Relaxed surfaces of ScZr7Al6 (P-6m2)

Miller indices refer to the conventional cell with roughly a = 5.4 Å, c = 10.8 Å. A slab's termination, or an adsorbate's site, needn't be the most stable one. Unless it was free, the lattice is the bulk crystal's, which may come from another functional.

A (10-11) slab (18 Al, 3 Sc and 21 Zr atoms), relaxed in r2SCAN with the first 14 atoms held:
42
Lattice="5.4473 0 0 2.7237 11.7532 0 0 0 26.9243" pbc="T T F"
Zr 2.724 4.221 11.821
Zr 5.447 8.597 12.022
Al 5.447 5.492 12.37
Al 4.092 11.389 12.391
Al 6.803 11.389 12.391
Zr 5.447 2.405 12.742
Zr 2.724 6.785 12.945
Zr 2.724 9.147 13.98
Zr 2.724 1.774 14.182
Al 1.368 4.541 14.54
Al 4.079 4.541 14.54
Al 5.447 10.446 14.541
Sc 5.447 7.335 14.902
Zr 2.724 11.711 15.103
Zr 5.448 5.893 7.712
Zr 2.724 10.565 7.815
Al 2.724 7.357 7.94
Al 1.337 1.544 8.079
Al 4.11 1.543 8.079
Zr 2.724 4.317 8.569
Zr 5.446 8.555 8.678
Zr 5.449 10.999 9.628
Zr 5.447 3.683 9.855
Al 5.447 0.559 10.202
Al 4.085 6.432 10.222
Al 6.81 6.432 10.222
Sc 2.724 9.237 10.525
Zr 2.722 1.884 10.735
Zr 5.447 2.302 16.197
Zr 2.724 6.684 16.439
Al 2.723 3.614 16.721
Al 4.069 9.496 16.706
Al 6.827 9.497 16.705
Zr 2.724 0.486 17.057
Zr 5.447 4.954 17.254
Zr 5.449 7.401 18.26
Zr 2.724 11.617 18.374
Al 1.373 2.581 18.832
Al 4.075 2.583 18.83
Al 2.724 8.604 18.952
Sc 2.722 5.352 19.134
Zr 5.448 10.048 19.21

A (10-11) slab (18 Al, 3 Sc and 21 Zr atoms), relaxed in r2SCAN with the first 14 atoms held:
42
Lattice="5.4473 0 0 2.7237 11.7532 0 0 0 26.9276" pbc="T T F"
Zr 5.447 11.04 11.821
Zr 5.447 3.667 12.024
Al 5.447 0.587 12.382
Al 4.092 6.434 12.382
Al 6.803 6.434 12.382
Sc 2.724 9.228 12.744
Zr 2.724 1.852 12.945
Zr 2.724 4.221 13.983
Zr 5.447 8.597 14.184
Al 5.447 5.492 14.532
Al 4.092 11.389 14.553
Al 6.803 11.389 14.553
Zr 5.447 2.405 14.904
Zr 2.724 6.785 15.107
Zr 5.447 0.982 7.728
Zr 2.724 5.613 7.841
Al 2.723 2.432 7.958
Al 4.048 8.337 8.108
Al 6.848 8.337 8.109
Sc 5.447 11.125 8.537
Zr 5.446 3.606 8.661
Zr 5.449 6.062 9.629
Zr 2.724 10.508 9.85
Al 1.366 1.52 10.231
Al 4.081 1.52 10.232
Al 2.724 7.358 10.211
Zr 2.723 4.308 10.524
Zr 5.447 8.712 10.727
Zr 2.726 9.098 16.209
Zr 2.724 1.763 16.406
Al 1.376 4.559 16.709
Al 4.071 4.559 16.709
Al 5.447 10.456 16.7
Sc 5.445 7.336 17.048
Zr 5.446 0.01 17.28
Zr 5.447 2.461 18.274
Zr 2.723 6.689 18.389
Al 4.096 9.494 18.854
Al 6.799 9.494 18.853
Al 2.723 3.654 18.968
Zr 2.723 0.438 19.068
Zr 5.446 5.093 19.216

A (10-10) slab (18 Al, 3 Sc and 21 Zr atoms), relaxed in r2SCAN with the first 14 atoms held:
42
Lattice="5.4473 0 0 0 10.7649 0 0 0 27.5801" pbc="T T F"
Sc 0 0 12.218
Zr 0 5.382 12.218
Al 1.368 2.705 13.008
Al 4.079 2.705 13.008
Al 1.368 8.06 13.008
Al 4.079 8.06 13.008
Zr 2.724 0 13.79
Zr 2.724 5.382 13.79
Zr 0 1.289 15.363
Al 2.724 2.705 15.355
Zr 0 4.089 15.363
Zr 0 6.676 15.363
Al 2.724 8.06 15.355
Zr 0 9.476 15.363
Sc 2.724 0 7.647
Zr 2.724 5.382 7.714
Al 1.371 2.691 8.236
Al 4.076 2.691 8.236
Al 1.371 8.074 8.236
Al 4.076 8.074 8.236
Zr 0 0 9.138
Zr 0 5.382 9.069
Zr 2.724 1.276 10.632
Al 0 2.704 10.619
Zr 2.724 4.096 10.634
Zr 2.724 6.669 10.634
Al 0 8.061 10.619
Zr 2.724 9.489 10.632
Sc 2.724 0 16.957
Zr 2.724 5.382 16.963
Al 1.341 2.699 17.714
Al 4.106 2.699 17.714
Al 1.341 8.066 17.714
Al 4.106 8.066 17.714
Zr 0 0 18.605
Zr 0 5.382 18.62
Zr 2.724 1.38 19.938
Zr 2.724 3.996 19.929
Zr 2.724 6.769 19.929
Zr 2.724 9.384 19.938
Al 0 2.693 20.114
Al 0 8.072 20.114

A (0001) slab (6 Al, 1 Sc and 7 Zr atoms), relaxed in r2SCAN with the first 7 atoms held:
14
Lattice="5.4473 0 0 -2.7237 4.7175 0 0 0 24.4757" pbc="T T F"
Al 2.724 0.008 10.205
Al 1.368 2.355 10.205
Al 4.079 2.355 10.205
Zr 0 0 11.589
Zr 2.724 1.573 12.882
Zr 0 3.145 12.882
Zr 0 0 14.176
Sc 0 3.145 7.649
Zr 2.724 1.573 7.667
Zr 0 0 8.567
Al -1.361 2.36 15.546
Al 1.361 2.36 15.546
Al 0 4.716 15.546
Zr 0 0 16.891

A (20-21) slab (30 Al, 5 Sc and 35 Zr atoms), relaxed in r2SCAN with the first 25 atoms held:
70
Lattice="5.4473 0 0 2.7237 22.0405 0 0 0 27.0117" pbc="T T F"
Zr 5.447 15.1 11.34
Zr 2.724 8.246 11.448
Zr 2.724 10.765 12
Zr 5.447 3.911 12.108
Al 1.368 1.127 12.307
Al 4.079 1.127 12.307
Al 5.447 12.149 12.296
Zr 5.447 20.358 12.492
Zr 2.724 13.5 12.599
Zr 2.724 16.027 13.153
Sc 5.447 9.169 13.26
Al 5.447 17.381 13.442
Al 1.368 6.358 13.453
Al 4.079 6.358 13.453
Zr 2.724 3.575 13.644
Zr 2.724 18.762 13.752
Zr 2.724 21.28 14.304
Zr 5.447 14.427 14.412
Al 2.724 0.624 14.6
Al 4.079 11.642 14.611
Al 6.816 11.642 14.611
Zr 2.724 8.833 14.796
Zr 5.447 1.975 14.904
Zr 5.447 4.502 15.457
Sc 5.447 19.685 15.564
Al 1.347 2.211 7.72
Al 4.099 2.211 7.719
Zr 2.723 4.931 7.734
Zr 2.723 21.497 7.989
Al 2.724 18.335 8.733
Al 1.369 7.412 8.808
Al 4.078 7.412 8.808
Sc 2.724 10.164 8.804
Zr 5.448 16.857 8.796
Zr 5.447 4.639 9.088
Zr 5.448 19.669 9.214
Zr 2.724 0.217 9.678
Zr 2.723 15.453 9.926
Al 5.447 1.615 9.994
Al 4.082 12.645 9.954
Al 6.812 12.645 9.954
Zr 2.723 3.014 10.287
Zr 5.447 9.838 10.264
Zr 2.723 5.524 10.851
Sc 2.724 20.69 10.895
Al 5.447 6.886 11.135
Al 4.088 17.875 11.147
Al 6.807 17.875 11.147
Al 2.724 5.883 15.758
Al 4.071 16.889 15.755
Al 6.824 16.889 15.755
Zr 5.447 7.251 16.02
Zr 2.724 14.056 16.079
Zr 5.447 9.826 16.463
Zr 2.723 2.895 16.707
Al 1.346 0.123 16.895
Al 4.101 0.123 16.895
Al 2.723 11.08 16.958
Zr 5.446 12.46 17.087
Zr 2.724 19.364 17.211
Zr 5.448 15.138 17.653
Sc 2.723 8.065 17.765
Al 1.371 5.288 18.024
Al 4.076 5.288 18.024
Zr 5.447 2.559 18.094
Al 2.725 16.412 18.105
Zr 5.448 17.778 18.197
Zr 5.447 20.492 18.871
Zr 2.724 1.165 19.225
Al 2.724 21.788 19.255

A (11-22) slab (30 Al, 5 Sc and 35 Zr atoms), relaxed in r2SCAN:
70
Lattice="9.435 0 0 0 12.0647 0 0 0 27.139" pbc="T T F"
Al 9.432 1.539 7.699
Zr 4.725 2.246 8.223
Zr 9.395 8.212 8.225
Al 2.274 0.698 8.726
Al 7.149 0.666 8.716
Al 2.397 6.631 8.735
Al 6.998 6.694 8.724
Zr 1.623 3.668 8.76
Zr 7.813 3.677 8.77
Sc 3.05 9.685 8.8
Zr 6.455 9.692 8.803
Zr 4.714 4.745 9.332
Zr 9.407 10.77 9.346
Al 9.432 5.98 9.934
Al 4.729 12 9.88
Zr 4.719 7.231 10.577
Zr 9.432 1.189 10.662
Zr 3.171 2.377 11.102
Zr 6.27 2.377 11.094
Al 2.356 5.376 11.14
Al 7.064 5.368 11.149
Zr 1.562 8.41 11.078
Sc 7.89 8.406 11.123
Al 2.346 11.417 11.144
Al 7.09 11.416 11.143
Zr 9.432 3.559 11.679
Zr 4.735 9.569 11.669
Al 4.725 4.741 12.353
Al 0.013 10.792 12.383
Zr 0 5.99 13.026
Zr 4.717 12.027 12.989
Al 7.073 4.115 13.549
Zr 1.568 1.113 13.57
Zr 7.864 1.113 13.57
Al 2.361 4.11 13.57
Sc 3.149 7.146 13.57
Zr 6.295 7.146 13.57
Al 2.361 10.181 13.569
Al 7.073 10.177 13.59
Zr 4.717 2.264 14.15
Zr 0 8.302 14.113
Al 0.013 3.499 14.756
Al 4.725 9.55 14.786
Zr 4.735 4.723 15.47
Zr 9.432 10.732 15.46
Al 2.346 2.875 15.995
Al 7.09 2.875 15.996
Sc 7.89 5.886 16.016
Al 2.356 8.915 15.999
Al 7.064 8.923 15.99
Zr 3.171 11.915 16.037
Zr 6.27 11.914 16.045
Zr 1.562 5.882 16.061
Zr 9.432 1.038 16.477
Zr 4.719 7.06 16.562
Al 9.432 8.312 17.205
Al 4.729 2.291 17.259
Zr 9.407 3.521 17.793
Zr 4.714 9.546 17.807
Sc 3.05 4.607 18.339
Zr 6.455 4.599 18.336
Al 2.274 1.529 18.413
Al 7.149 1.561 18.423
Al 6.998 7.597 18.415
Al 2.397 7.66 18.404
Zr 1.623 10.623 18.379
Zr 7.813 10.614 18.369
Zr 9.395 6.079 18.914
Zr 4.725 12.045 18.916
Al 9.432 0.687 19.44

A (11-20) slab (24 Al, 4 Sc and 28 Zr atoms), relaxed in r2SCAN:
56
Lattice="9.435 0 0 0 10.7649 0 0 0 25.8814" pbc="T T F"
Al 2.435 2.692 7.64
Al 2.435 8.072 7.64
Al 0.054 2.705 8.775
Al 0.054 8.06 8.775
Zr 1.65 0 8.894
Sc 7.882 0 8.907
Zr 1.625 5.382 8.916
Zr 7.898 5.382 8.945
Zr 4.632 1.307 8.993
Zr 4.652 4.08 8.991
Zr 4.652 6.685 8.991
Zr 4.632 9.458 8.993
Al 7.073 2.699 10.092
Al 7.073 8.065 10.092
Al 2.324 2.697 10.286
Al 2.324 8.068 10.286
Zr 6.294 0 11.491
Zr 9.412 1.279 11.523
Zr 9.418 4.09 11.521
Zr 6.293 5.382 11.503
Zr 9.418 6.675 11.521
Zr 9.412 9.486 11.523
Sc 3.159 0 11.613
Al 4.718 2.698 11.615
Zr 3.141 5.382 11.595
Al 4.718 8.066 11.615
Al 7.073 2.71 12.882
Al 7.073 8.055 12.882
Al 2.355 2.71 13
Al 2.355 8.055 13
Sc 7.877 0 14.268
Al 0.001 2.698 14.267
Zr 7.859 5.382 14.286
Al 0.001 8.066 14.267
Zr 1.577 0 14.391
Zr 4.694 1.279 14.358
Zr 4.7 4.09 14.361
Zr 1.576 5.382 14.378
Zr 4.7 6.675 14.361
Zr 4.694 9.486 14.358
Al 7.042 2.697 15.595
Al 7.042 8.068 15.595
Al 2.356 2.699 15.789
Al 2.356 8.065 15.789
Zr 9.35 1.307 16.889
Zr 9.37 4.08 16.891
Zr 3.18 5.382 16.937
Zr 9.37 6.685 16.891
Zr 9.35 9.458 16.889
Sc 3.165 0 16.975
Zr 6.368 0 16.988
Zr 6.342 5.382 16.965
Al 4.771 2.705 17.106
Al 4.771 8.06 17.106
Al 7.153 2.692 18.241
Al 7.153 8.072 18.241

A (10-12) slab (18 Al, 3 Sc and 21 Zr atoms), relaxed in r2SCAN with the first 18 atoms held:
42
Lattice="5.4473 0 0 0 14.3144 0 0 0 25.6254" pbc="T T F"
Al 1.355 4.504 11.03
Al 4.092 4.504 11.03
Al 1.368 11.682 11.048
Al 4.079 11.682 11.048
Zr 2.724 1.911 11.888
Zr 0 9.065 11.886
Sc 2.724 7.059 12.219
Zr 0 14.216 12.219
Al 0 2.957 12.795
Al 2.724 10.135 12.813
Zr 0 6.023 13.401
Zr 2.724 13.18 13.401
Zr 2.724 4.017 13.734
Zr 0 11.171 13.731
Al 1.368 1.395 14.578
Al 4.079 1.395 14.578
Al 1.355 8.572 14.595
Al 4.092 8.572 14.595
Al 1.414 0.617 7.661
Al 4.034 0.617 7.661
Zr 2.724 12.062 8.426
Zr 0 4.813 8.463
Zr 2.724 3.061 8.803
Sc 0 10.156 8.808
Al 2.724 6.116 9.129
Al 0 13.234 9.202
Zr 0 2.019 9.854
Zr 2.724 9.196 9.908
Zr 0 7.035 10.237
Zr 2.724 14.225 10.238
Zr 2.724 6.035 15.396
Zr 0 13.159 15.375
Sc 0 3.893 15.732
Zr 2.724 11.062 15.751
Al 2.724 14.177 16.406
Al 0 7.012 16.453
Zr 2.724 2.876 16.781
Zr 0 10.043 16.838
Zr 0 1.016 17.195
Zr 2.724 8.273 17.152
Al 1.311 12.484 17.96
Al 4.137 12.484 17.96

A (10-13) slab (24 Al, 4 Sc and 28 Zr atoms), relaxed in r2SCAN with the first 21 atoms held:
56
Lattice="5.4473 0 0 2.7237 17.7814 0 0 0 26.192" pbc="T T F"
Zr 2.724 12.747 11.231
Zr 5.447 14.782 11.308
Al 5.447 1.131 11.531
Al 4.079 10.029 11.559
Al 6.816 10.029 11.559
Sc 2.724 5.265 11.784
Zr 5.447 7.298 11.858
Zr 2.724 1.982 12.662
Zr 5.447 4.014 12.736
Al 2.724 8.161 12.98
Al 4.092 17.026 12.966
Al 6.803 17.026 12.966
Zr 5.447 12.279 13.212
Zr 2.724 14.313 13.289
Zr 5.447 8.993 14.087
Zr 2.724 11.027 14.164
Al 1.355 6.274 14.415
Al 4.092 6.274 14.415
Al 5.447 15.158 14.387
Sc 5.447 1.511 14.64
Zr 2.724 3.543 14.714
Zr 2.724 1.97 7.729
Zr 5.447 3.763 7.682
Zr 5.447 16.393 8.376
Zr 5.447 0.822 8.534
Al 2.724 4.915 8.584
Al 4.056 13.82 8.776
Al 6.839 13.82 8.776
Sc 5.447 8.984 9.064
Zr 2.724 10.91 9.066
Zr 5.447 5.641 9.839
Zr 2.724 7.804 9.929
Al 1.357 3.014 10.138
Al 4.09 3.014 10.138
Al 5.447 11.898 10.093
Zr 2.724 0.302 10.438
Zr 2.724 16.073 10.36
Zr 2.724 0.21 15.538
Zr 2.724 15.989 15.515
Al 4.08 13.271 15.826
Al 6.815 13.271 15.826
Al 5.447 4.421 15.887
Zr 2.724 8.473 16.05
Zr 5.447 10.607 16.104
Zr 2.724 5.394 16.946
Zr 5.447 7.294 16.898
Al 1.382 2.468 17.19
Al 4.066 2.468 17.19
Al 2.724 11.415 17.308
Sc 5.447 15.488 17.437
Zr 2.724 17.745 17.617
Zr 5.447 12.396 18.314
Zr 2.724 14.312 18.27
Al 2.724 0.529 18.479
Al 4.128 9.451 18.499
Al 6.767 9.451 18.499

A (20-23) slab (36 Al, 6 Sc and 42 Zr atoms), relaxed in r2SCAN with the first 34 atoms held:
84
Lattice="5.4473 0 0 2.7237 25.7648 0 0 0 27.5836" pbc="T T F"
Al 2.724 11.26 11.432
Al 4.092 24.136 11.442
Al 6.803 24.136 11.442
Zr 2.724 2.987 11.649
Zr 2.724 14.357 11.596
Zr 5.447 12.412 12.199
Zr 5.447 1.043 12.253
Al 5.447 4.148 12.403
Al 4.079 17.024 12.413
Al 6.816 17.024 12.413
Zr 5.447 7.268 12.581
Zr 2.724 21.659 12.632
Zr 2.724 5.327 13.187
Sc 5.447 19.718 13.238
Al 1.355 9.958 13.413
Al 4.092 9.958 13.413
Al 5.447 22.846 13.404
Zr 2.724 0.179 13.567
Zr 5.447 14.574 13.62
Zr 2.724 12.629 14.224
Zr 2.724 23.999 14.17
Al 1.368 2.846 14.384
Al 4.079 2.846 14.384
Al 2.724 15.735 14.374
Zr 2.724 7.481 14.603
Zr 2.724 18.855 14.552
Sc 5.447 5.54 15.209
Zr 5.447 16.914 15.158
Al 5.447 8.668 15.375
Al 4.079 21.544 15.384
Al 6.816 21.544 15.384
Zr 5.447 11.766 15.538
Zr 5.447 0.396 15.591
Zr 2.724 9.821 16.141
Al 1.408 1.096 7.637
Al 4.04 1.096 7.637
Zr 5.447 5.338 7.874
Al 2.724 6.756 8.351
Zr 2.724 3.686 8.456
Al 4.063 19.698 8.619
Al 6.831 19.698 8.619
Zr 5.447 24.143 8.74
Zr 2.724 9.929 8.772
Zr 5.447 7.8 9.3
Sc 2.724 22.297 9.416
Al 2.724 25.401 9.4
Al 1.384 12.572 9.492
Al 4.063 12.572 9.492
Zr 5.447 2.791 9.629
Zr 2.724 17.011 9.719
Zr 2.724 0.774 10.288
Al 1.361 5.443 10.448
Al 4.087 5.443 10.448
Al 5.447 18.251 10.376
Zr 5.447 15.181 10.463
Zr 5.447 10.042 10.63
Zr 5.447 21.477 10.573
Sc 2.724 8.156 11.218
Zr 2.724 19.466 11.25
Zr 5.447 24.173 16.194
Al 2.724 1.569 16.378
Al 4.094 14.435 16.36
Al 6.801 14.435 16.36
Zr 5.447 19.147 16.544
Zr 2.724 4.643 16.613
Zr 5.447 2.775 17.131
Sc 2.724 17.095 17.156
Al 1.379 7.382 17.341
Al 4.069 7.382 17.341
Al 2.724 20.276 17.435
Zr 2.724 23.349 17.391
Zr 2.724 12.064 17.522
Zr 5.447 21.627 17.953
Zr 5.447 10.014 18.09
Al 1.367 0.182 18.268
Al 4.081 0.182 18.268
Zr 5.447 16.168 18.34
Al 5.447 13.144 18.433
Zr 5.447 5.062 18.499
Zr 2.724 14.519 18.929
Sc 2.724 2.881 19.042
Zr 2.724 9.198 19.282
Al 2.724 6.135 19.392
Zr 5.447 7.509 19.893

A (11-24) slab (36 Al, 6 Sc and 42 Zr atoms), relaxed in r2SCAN:
84
Lattice="9.435 0 0 0 15.3159 0 0 0 28.3813" pbc="T T F"
Al 0.007 0.165 7.823
Zr 4.726 0.708 8.611
Zr 0.034 12.269 8.582
Al 2.275 14.419 8.614
Al 7.175 14.432 8.618
Zr 1.62 1.912 9.501
Zr 7.823 1.93 9.515
Sc 7.943 9.525 9.529
Zr 1.488 9.559 9.549
Al 4.722 13.364 9.485
Zr 4.698 10.295 10.32
Zr 4.712 2.776 10.412
Al 2.41 4.736 10.374
Al 6.997 4.788 10.359
Zr 0.004 6.506 10.354
Al 2.376 12.347 10.367
Al 7.066 12.361 10.353
Zr 0.004 14.238 10.528
Al 9.434 3.763 11.307
Sc 3.096 7.6 11.319
Zr 6.355 7.602 11.344
Zr 3.163 15.289 11.347
Zr 6.273 15.283 11.327
Al 0.005 11.395 11.36
Zr 9.424 0.895 12.23
Zr 0.005 8.486 12.227
Al 2.341 2.79 12.293
Al 7.076 2.782 12.296
Al 2.375 10.439 12.286
Al 7.049 10.43 12.285
Zr 4.723 12.344 12.309
Zr 4.712 4.685 12.361
Zr 1.553 5.651 13.183
Sc 7.873 5.658 13.183
Al 4.722 9.465 13.214
Al 4.724 1.804 13.25
Zr 1.567 13.292 13.258
Zr 7.867 13.291 13.258
Zr 4.722 6.551 14.098
Zr 4.714 14.19 14.149
Al 2.349 0.814 14.194
Al 7.074 0.827 14.185
Al 2.356 8.493 14.196
Al 7.066 8.506 14.188
Zr 9.432 10.446 14.232
Zr 0.004 2.77 14.283
Al 0.006 7.516 15.131
Zr 3.149 11.345 15.123
Zr 6.284 11.344 15.123
Sc 3.155 3.662 15.198
Zr 6.27 3.669 15.199
Al 0.005 15.171 15.167
Zr 9.429 4.635 16.021
Al 2.359 6.538 16.086
Al 7.059 6.53 16.089
Zr 0.006 12.292 16.072
Al 2.331 14.206 16.096
Al 7.093 14.197 16.095
Zr 4.723 0.834 16.155
Zr 4.707 8.425 16.151
Zr 1.638 1.718 17.037
Zr 7.88 9.347 17.035
Al 4.722 13.241 17.021
Sc 7.813 1.72 17.062
Al 4.716 5.557 17.074
Zr 1.555 9.353 17.055
Zr 4.722 10.398 17.853
Zr 4.722 2.814 18.027
Al 2.28 4.532 18.023
Al 7.127 4.584 18.007
Zr 9.429 6.544 17.97
Al 2.348 12.275 18.028
Al 7.094 12.289 18.014
Zr 9.416 14.341 18.062
Zr 6.206 15.077 18.833
Zr 3.106 7.39 18.866
Zr 6.337 7.408 18.88
Al 0.005 11.272 18.896
Sc 3.225 15.11 18.853
Zr 0.009 8.612 19.771
Al 2.458 10.204 19.763
Al 6.993 10.217 19.767
Zr 4.751 12.367 19.799
Al 4.725 9.155 20.558

A (21-30) slab (36 Al, 6 Sc and 42 Zr atoms), relaxed in r2SCAN with the first 40 atoms held:
84
Lattice="10.7649 0 0 0 14.4123 0 0 0 26.5768" pbc="T T F"
Zr 1.289 1.029 11.06
Zr 4.089 1.029 11.06
Zr 6.676 1.029 11.06
Zr 9.476 1.029 11.06
Al 2.705 8.241 11.066
Al 8.06 8.241 11.066
Sc 0 12.353 11.655
Zr 5.382 12.353 11.655
Al 2.705 3.606 11.945
Al 8.06 3.606 11.945
Al 2.705 10.802 11.953
Al 8.06 10.802 11.953
Zr 0 9.265 12.249
Zr 5.382 9.265 12.249
Zr 1.289 6.177 12.843
Zr 4.089 6.177 12.843
Zr 6.676 6.177 12.843
Zr 9.476 6.177 12.843
Al 2.705 13.388 12.849
Al 8.06 13.388 12.849
Sc 0 3.088 13.438
Zr 5.382 3.088 13.438
Al 2.705 1.537 13.736
Al 8.06 1.537 13.736
Al 2.705 8.753 13.728
Al 8.06 8.753 13.728
Zr 0 0 14.032
Zr 5.382 0 14.032
Al 2.705 4.123 14.632
Al 8.06 4.123 14.632
Zr 1.289 11.324 14.626
Zr 4.089 11.324 14.626
Zr 6.676 11.324 14.626
Zr 9.476 11.324 14.626
Sc 0 8.236 15.221
Zr 5.382 8.236 15.221
Al 2.705 6.684 15.519
Al 8.06 6.684 15.519
Al 2.705 13.9 15.511
Al 8.06 13.9 15.511
Al 2.69 12.32 7.648
Al 8.075 12.32 7.648
Al 2.696 0.491 8.329
Al 8.069 0.491 8.329
Sc 0 1.997 8.253
Zr 5.382 1.973 8.313
Zr 0 13.314 8.741
Zr 5.382 13.368 8.746
Al 2.689 3.078 9.247
Al 8.076 3.078 9.247
Zr 1.303 10.389 9.393
Zr 4.084 10.369 9.396
Zr 6.681 10.369 9.396
Zr 9.462 10.389 9.393
Sc 0 7.23 9.972
Zr 5.382 7.224 9.993
Al 2.702 5.651 10.144
Al 8.063 5.651 10.144
Al 2.698 12.913 10.209
Al 8.067 12.913 10.209
Zr 0 4.092 10.517
Zr 5.382 4.083 10.469
Zr 0 5.125 15.897
Zr 5.382 5.123 15.891
Zr 1.315 2.092 16.282
Zr 4.075 2.074 16.288
Zr 6.69 2.074 16.288
Zr 9.45 2.092 16.282
Al 2.698 9.298 16.354
Al 8.066 9.298 16.354
Zr 5.382 13.331 16.878
Sc 0 13.353 16.901
Al 2.693 4.628 17.325
Al 8.072 4.628 17.325
Al 2.705 11.824 17.359
Al 8.06 11.824 17.359
Zr 5.382 10.241 17.543
Zr 0 10.211 17.571
Zr 1.355 7.275 18.033
Zr 4.022 7.277 18.033
Zr 6.743 7.277 18.033
Zr 9.409 7.275 18.033
Al 2.691 9.686 18.953
Al 8.074 9.686 18.953

A (11-23) slab (30 Al, 5 Sc and 35 Zr atoms), relaxed in r2SCAN with the first 30 atoms held:
70
Lattice="9.435 0 0 4.7175 13.5147 0 0 0 26.9159" pbc="T T F"
Zr 3.145 0.994 11.288
Zr 6.29 0.994 11.288
Zr 4.718 5.901 11.594
Al 7.072 3.946 11.828
Al 2.355 3.954 11.817
Al 4.725 10.729 11.839
Zr 9.435 2.024 12.07
Sc 7.863 6.928 12.373
Zr 11.008 6.928 12.373
Zr 9.435 11.832 12.676
Al 4.725 3.127 12.907
Al 7.072 9.91 12.918
Al 11.79 9.902 12.929
Zr 4.718 7.955 13.153
Zr 6.29 12.862 13.458
Zr 12.58 12.862 13.458
Zr 9.435 4.254 13.763
Al 2.355 2.299 13.997
Al 7.072 2.307 13.987
Al 9.443 9.082 14.008
Zr 4.718 0.377 14.24
Sc 3.145 5.281 14.543
Zr 6.29 5.281 14.543
Zr 4.718 10.185 14.846
Al 9.443 1.48 15.077
Al 7.072 8.255 15.098
Al 11.79 8.263 15.088
Zr 9.435 6.308 15.322
Zr 7.863 11.215 15.627
Zr 11.008 11.215 15.627
Al 9.432 0.753 7.778
Sc 7.884 10.328 8.219
Zr 11.013 10.36 8.243
Zr 4.724 1.398 8.415
Al 11.872 13.241 8.623
Al 6.984 13.27 8.627
Zr 4.662 11.147 8.876
Zr 1.636 2.683 9.181
Zr 7.807 2.69 9.199
Zr 9.446 7.411 9.396
Al 2.409 5.63 9.675
Al 7.013 5.681 9.653
Al 9.439 12.377 9.698
Zr 4.717 3.652 9.961
Sc 3.104 8.605 10.24
Zr 6.379 8.616 10.25
Zr 4.72 13.439 10.617
Al 9.44 4.785 10.703
Al 7.043 11.556 10.767
Al 11.812 11.564 10.779
Zr 9.444 9.626 10.958
Zr 4.705 2.643 15.885
Al 2.362 0.684 16.199
Al 7.081 0.673 16.2
Al 4.719 7.452 16.154
Zr 4.72 12.316 16.304
Zr 1.61 3.622 16.618
Sc 7.861 3.627 16.634
Zr 9.437 8.526 16.965
Al 2.3 6.552 17.239
Al 7.108 6.594 17.226
Al 9.442 13.313 17.219
Zr 4.702 4.951 17.441
Zr 6.33 9.511 17.717
Zr 12.547 9.495 17.711
Zr 9.465 0.981 17.988
Al 6.999 12.4 18.234
Al 11.885 12.392 18.221
Zr 9.445 10.805 18.445
Al 4.723 11.467 19.157

A (11-21) slab (24 Al, 4 Sc and 28 Zr atoms), relaxed in r2SCAN with the first 23 atoms held:
56
Lattice="9.435 0 0 4.7175 11.1041 0 0 0 25.5489" pbc="T T F"
Sc 7.863 9.768 10.791
Zr 11.008 9.768 10.791
Zr 4.718 11.018 11.107
Al 11.79 6.814 11.441
Al 4.725 1.286 11.454
Al 7.072 6.81 11.454
Zr 9.435 2.628 11.794
Zr 3.145 3.882 12.111
Zr 6.29 3.882 12.111
Zr 9.435 5.136 12.428
Al 2.355 0.95 12.781
Al 7.072 0.953 12.768
Al 4.725 6.478 12.768
Zr 9.435 7.85 13.115
Zr 6.29 9.1 13.431
Sc 12.58 9.1 13.431
Zr 9.435 10.35 13.748
Al 9.443 0.618 14.095
Al 7.072 6.145 14.082
Al 11.79 6.142 14.095
Zr 4.718 1.96 14.434
Zr 1.573 3.214 14.752
Zr 7.863 3.214 14.752
Al 2.431 2.247 7.623
Zr 9.421 8.955 8.016
Zr 6.428 10.511 8.274
Sc 12.507 10.457 8.303
Zr 4.621 0.519 8.598
Al 9.48 1.971 8.766
Al 7.017 7.55 8.82
Al 11.83 7.521 8.855
Zr 4.657 3.268 9.286
Zr 7.861 4.584 9.542
Zr 11.062 4.554 9.478
Zr 4.722 5.848 9.842
Al 7.072 1.656 10.052
Al 9.439 7.098 10.136
Al 2.331 1.61 10.179
Zr 4.721 8.518 10.496
Zr 4.715 4.464 14.973
Al 7.053 0.284 15.368
Al 9.443 5.876 15.436
Al 2.352 0.247 15.491
Zr 4.702 7.153 15.666
Sc 7.852 8.411 16.011
Zr 11.094 8.433 16.06
Zr 4.642 9.721 16.277
Al 2.43 5.41 16.722
Al 7.002 5.389 16.71
Al 9.487 11.018 16.768
Zr 9.376 1.355 16.957
Zr 3.133 2.536 17.263
Zr 6.337 2.49 17.302
Zr 9.449 3.984 17.546
Al 4.724 4.816 17.936
Al 11.866 10.745 17.922
